Relaxed structures: InTiF4

In InTiF4, one In atom in 4 was replaced by Hg or Pb. All runs used one cell of 24 atoms, in which the atoms and the lattice relaxed.

Hg substituting for In in InTiF4 (P-43m), 1 in 4, spin-polarized, relaxed in PBEsol (VASP) (doubtful):
{"group": "I-43m", "cell": {"a": 10.422}, "sites": [["F", "8c", 0.1733, 0.1733, 0.1733], ["F", "24g", 0.1298, 0.1298, 0.6619], ["Hg", "2a", 0, 0, 0], ["In", "6b", 0, 0, 0.5], ["Ti", "8c", 0.227, 0.227, 0.773]]}

Pb substituting for In in InTiF4 (P-43m), 1 in 4, spin-polarized, relaxed in PBEsol (VASP):
{"group": "I-43m", "cell": {"a": 10.623}, "sites": [["F", "8c", 0.2139, 0.2139, 0.2139], ["F", "24g", 0.1046, 0.1046, 0.6865], ["In", "6b", 0, 0, 0.5], ["Pb", "2a", 0, 0, 0], ["Ti", "8c", 0.1877, 0.1877, 0.8123]]}
